Relaxed structures: SrHfO3/PbTiO3 on KNbO3(001)

Each layer is strained to the substrate's lattice, and an alloy is one ordered cell. In a superlattice, the layers' middles were held while the interfaces relaxed.

A superlattice of the two layers (Hf13O72Pb11Sr13Ti11), relaxed in r2SCAN:
120
Lattice="5.652 0 0 0 5.652 0 0 -0.0415 48.5247" pbc="T T T"
Pb 5.639 3.121 1.933
O 0.115 5.547 1.908
Pb 2.853 0.223 1.965
O 2.706 2.689 1.965
Ti 0.007 0.155 3.846
O 4.224 1.316 3.788
O 4.248 4.147 3.774
Ti 2.826 2.969 3.891
O 1.426 1.322 3.975
O 1.406 4.151 3.959
Pb 2.825 0.194 5.842
O 2.964 2.738 5.824
Pb 0.011 3.036 5.835
O 5.515 5.554 5.818
O 1.412 1.414 7.65
O 1.414 4.24 7.65
Ti 0 0 7.765
Ti 2.826 2.826 7.765
O 4.238 1.412 7.879
O 4.24 4.238 7.879
O 0.149 0 9.706
Pb 2.848 0 9.706
O 2.677 2.826 9.706
Pb 5.63 2.826 9.706
O 4.238 1.412 11.532
O 4.24 4.238 11.532
Ti 0 0 11.647
Ti 2.826 2.826 11.647
O 1.412 1.414 11.762
O 1.414 4.24 11.762
Pb 2.804 0 13.588
O 5.503 0 13.588
Pb 0.022 2.826 13.588
O 2.975 2.826 13.588
O 1.487 4.23 15.45
Ti 5.507 0.013 15.539
O 1.498 1.398 15.45
Ti 2.704 2.834 15.521
O 4.317 1.417 15.595
O 4.312 4.231 15.611
O 0.176 -0.007 17.48
Pb 2.573 0.046 17.478
O 2.893 2.794 17.482
Pb 5.358 2.876 17.481
Ti 5.523 0.02 19.437
O 4.311 1.399 19.427
Ti 2.665 2.835 19.439
O 4.301 4.248 19.395
O 1.512 1.377 19.493
O 1.494 4.236 19.474
Sr 2.762 0.02 21.331
O 2.984 2.844 21.37
Pb 5.481 2.901 21.356
O 5.632 5.585 21.373
O 1.755 4.578 23.444
Hf 5.644 0.002 23.466
O 3.9 1.073 23.48
O 1.091 1.728 23.458
Hf 2.805 2.826 23.47
O 4.569 3.901 23.543
O 0.053 0 25.548
Sr 2.81 0.002 25.541
O 2.77 2.806 25.548
Sr 0.008 2.819 25.559
Hf 5.649 -0.008 27.634
O 4.573 1.74 27.601
Hf 2.826 2.818 27.635
O 3.901 4.566 27.587
O 1.744 1.071 27.678
O 1.078 3.897 27.672
Sr 2.842 -0.01 29.719
O 5.574 -0.019 29.719
O 2.899 2.815 29.719
Sr 5.637 2.817 29.721
Hf 0 -0.016 31.804
O 1.078 1.732 31.753
Hf 2.826 2.81 31.804
O 1.748 4.558 31.753
O 3.904 1.062 31.854
O 4.574 3.888 31.854
O 0.081 -0.019 33.894
Sr 2.808 -0.019 33.894
Sr 0.018 2.807 33.894
O 2.745 2.807 33.894
O 4.574 1.726 35.934
O 3.904 4.552 35.934
Hf 0 -0.022 35.984
O 1.748 1.056 36.034
Hf 2.826 2.804 35.984
O 1.078 3.882 36.034
Sr 2.844 -0.026 38.074
O 5.571 -0.026 38.074
O 2.907 2.8 38.074
Sr 5.634 2.8 38.074
O 1.077 1.722 40.101
O 1.748 4.549 40.095
Hf 0.002 -0.025 40.161
O 3.908 1.057 40.223
Hf 2.823 2.802 40.157
O 4.569 3.882 40.216
Sr 2.799 -0.02 42.247
Sr 0.025 2.811 42.244
O 2.703 2.8 42.239
O 0.115 5.606 42.249
O 4.573 1.718 44.228
Hf 5.643 -0.026 44.332
Hf 2.827 2.797 44.318
O 3.901 4.546 44.25
O 1.737 1.054 44.411
O 1.083 3.884 44.427
Sr 2.83 -0.027 46.444
O 5.49 -0.029 46.428
O 2.987 2.769 46.381
Sr 5.629 2.809 46.444
O 1.254 1.42 48.257
O 1.469 4.324 48.256
Ti 5.648 0.011 48.363
Hf 2.816 2.821 48.424
O 4.11 1.147 48.476
O 4.429 4.059 48.468
